Relaxed surfaces of Li2MgCl4 (Cmmm)

Miller indices refer to the conventional cell with roughly a = 7.2 Å, b = 10.3 Å, c = 3.6 Å. A slab's termination, or an adsorbate's site, needn't be the most stable one. Unless it was free, the lattice is the bulk crystal's, which may come from another functional.

A (010) slab (24 Cl, 12 Li and 6 Mg atoms), relaxed in r2SCAN+rVV10:
42
Lattice="3.6081 0 0 0 14.4001 0 0 0 29.7038" pbc="T T F"
Cl 0 1.967 7.099
Cl 0 5.274 7.117
Mg 1.804 3.621 7.352
Cl 1.804 10.795 9.442
Li 0 1.73 9.669
Li 0 5.477 9.702
Cl 1.804 3.605 9.75
Cl 1.804 7.257 9.8
Li 0 12.37 9.834
Cl 1.804 14.345 9.76
Li 0 9.223 9.866
Mg 1.804 14.373 12.246
Cl 0 1.686 12.251
Cl 0 5.514 12.289
Mg 1.804 7.226 12.289
Cl 0 8.953 12.326
Cl 0 12.646 12.288
Cl 1.804 14.392 14.734
Li 0 1.797 14.801
Cl 1.804 7.208 14.782
Cl 1.804 3.592 14.922
Li 0 5.4 14.852
Li 0 9.003 14.902
Li 0 12.6 14.852
Cl 1.804 10.808 14.97
Cl 0 1.848 17.378
Mg 1.804 3.574 17.415
Cl 0 5.286 17.415
Cl 0 12.554 17.415
Cl 0 9.114 17.453
Mg 1.804 10.827 17.458
Li 0 1.577 19.838
Cl 1.804 3.543 19.904
Cl 1.804 10.856 19.944
Li 0 12.83 19.87
Li 0 5.323 20.002
Cl 1.804 7.195 19.953
Li 0 9.07 20.035
Cl 1.804 0.005 20.262
Mg 1.804 7.179 22.352
Cl 0 5.526 22.587
Cl 0 8.833 22.605

A (010) slab (12 Cl, 6 Li and 3 Mg atoms), relaxed in r2SCAN+rVV10 with the first 7 atoms held:
21
Lattice="3.6081 0 0 0 7.2 0 0 0 27.2226" pbc="T T F"
Cl 1.804 3.6 12.288
Li 0 1.8 12.371
Li 0 5.4 12.371
Cl 1.804 0 12.454
Mg 1.804 0 14.935
Cl 0 1.721 14.935
Cl 0 5.479 14.935
Cl 1.804 0 6.973
Cl 1.804 3.6 7.303
Li 0 1.604 7.375
Li 0 5.596 7.375
Cl 0 1.875 9.824
Mg 1.804 3.6 9.784
Cl 0 5.325 9.824
Cl 1.804 0 17.43
Li 0 1.779 17.53
Cl 1.804 3.6 17.472
Li 0 5.421 17.53
Mg 1.804 3.6 19.883
Cl 0 1.949 20.108
Cl 0 5.251 20.108

A (201) slab (20 Cl, 10 Li and 5 Mg atoms), relaxed in r2SCAN+rVV10:
35
Lattice="7.2301 0 0 -0.0439 7.2299 0 0 0 24.6261" pbc="T T F"
Cl 6.169 6.206 6.819
Cl 2.791 2.808 7.231
Cl 6.228 2.809 7.211
Cl 2.771 6.245 7.211
Li 4.712 0.811 7.326
Li 0.783 4.717 7.326
Mg 4.537 4.564 7.401
Mg 2.687 2.704 9.735
Li 6.324 2.695 9.719
Li 2.657 6.34 9.719
Cl 0.936 0.941 9.798
Cl 4.459 0.956 9.77
Cl 0.929 4.465 9.77
Cl 4.451 4.478 9.82
Cl 2.642 2.658 12.24
Mg 0.892 0.898 12.313
Li 4.507 0.898 12.313
Cl 6.372 2.638 12.313
Li 0.87 4.513 12.313
Cl 2.599 6.387 12.313
Cl 6.329 6.367 12.386
Cl 0.849 0.854 14.828
Cl 4.52 4.548 14.806
Cl 4.556 0.839 14.856
Li 6.314 2.685 14.907
Cl 0.812 4.561 14.856
Li 2.647 6.33 14.907
Mg 6.283 6.322 14.891
Mg 4.434 4.461 17.225
Li 4.303 0.984 17.3
Li 0.958 4.309 17.3
Cl 6.2 2.781 17.415
Cl 2.743 6.216 17.415
Cl 6.18 6.217 17.395
Cl 2.802 2.819 17.807

A (110) slab (24 Cl, 12 Li and 6 Mg atoms), relaxed in r2SCAN+rVV10:
42
Lattice="6.2655 0 0 0 7.2161 0 0 0 31.9986" pbc="T T F"
Li 0.943 0 7.665
Cl 3.057 0 8.629
Cl 0.015 1.791 8.687
Cl 3.106 3.608 8.709
Cl 0.015 5.425 8.687
Li 5.174 3.608 10.048
Mg 2.077 1.85 10.083
Mg 2.077 5.366 10.083
Li 5.256 0 10.176
Cl 1.121 0 11.485
Cl 4.097 1.795 11.53
Cl 1.073 3.608 11.514
Cl 4.097 5.421 11.53
Li 3.134 0 13.046
Li 3.133 3.608 13.05
Cl 5.187 0 14.59
Cl 2.166 1.804 14.573
Cl 5.184 3.608 14.592
Cl 2.166 5.412 14.573
Li 1.064 0 15.998
Mg 4.197 1.804 15.999
Li 1.064 3.608 16.001
Mg 4.197 5.412 15.999
Cl 3.21 0 17.407
Cl 6.228 1.804 17.425
Cl 3.207 3.608 17.408
Cl 6.228 5.412 17.425
Li 5.261 0 18.949
Li 5.26 3.608 18.953
Cl 1.056 0 20.484
Cl 4.296 1.813 20.469
Cl 1.008 3.608 20.514
Cl 4.296 5.403 20.469
Li 3.138 3.608 21.822
Mg 0.052 1.758 21.916
Mg 0.052 5.458 21.916
Li 3.22 0 21.95
Cl 5.288 0 23.289
Cl 2.114 1.817 23.312
Cl 2.114 5.399 23.312
Cl 5.337 3.608 23.369
Li 1.185 3.608 24.334

A (100) slab (32 Cl, 16 Li and 8 Mg atoms), relaxed in r2SCAN+rVV10:
56
Lattice="7.2161 0 0 0 10.2559 0 0 0 28.7201" pbc="T T F"
Cl 0 5.025 7.15
Cl 3.608 5.23 7.15
Li 0 2.767 7.602
Li 3.608 7.489 7.602
Mg 1.804 5.128 8.893
Mg 5.412 5.128 8.893
Cl 1.806 2.627 8.965
Cl 5.41 2.627 8.965
Cl 1.802 7.629 8.965
Cl 5.414 7.629 8.965
Cl 0 5.143 10.617
Cl 3.608 5.113 10.617
Li 3.608 2.559 10.727
Li 0 7.697 10.727
Cl 0 0.002 10.838
Li 0 2.594 10.773
Li 3.608 7.662 10.773
Cl 3.608 10.254 10.838
Mg 1.804 0 12.561
Mg 5.412 0 12.561
Cl 1.805 2.482 12.561
Cl 5.411 2.482 12.561
Cl 1.803 7.774 12.561
Cl 5.413 7.774 12.561
Cl 0 -0.001 14.28
Cl 3.608 0.001 14.28
Li 0 2.56 14.363
Li 3.608 2.568 14.357
Cl 0 5.127 14.44
Cl 3.608 5.129 14.44
Li 0 7.688 14.357
Li 3.608 7.695 14.363
Cl 1.803 2.646 16.159
Cl 5.413 2.646 16.159
Mg 1.804 5.128 16.16
Mg 5.412 5.128 16.16
Cl 1.805 7.61 16.159
Cl 5.411 7.61 16.159
Li 3.608 2.534 17.947
Cl 0 5.13 17.883
Cl 3.608 5.126 17.883
Li 0 7.722 17.947
Li 0 2.569 17.993
Li 3.608 7.687 17.993
Cl 0 0.015 18.103
Cl 3.608 10.24 18.103
Mg 1.804 0 19.827
Mg 5.412 0 19.827
Cl 1.802 2.501 19.755
Cl 5.414 2.501 19.755
Cl 1.806 7.755 19.755
Cl 5.41 7.755 19.755
Li 3.608 2.361 21.118
Li 0 7.895 21.118
Cl 3.608 0.103 21.57
Cl 0 10.153 21.57
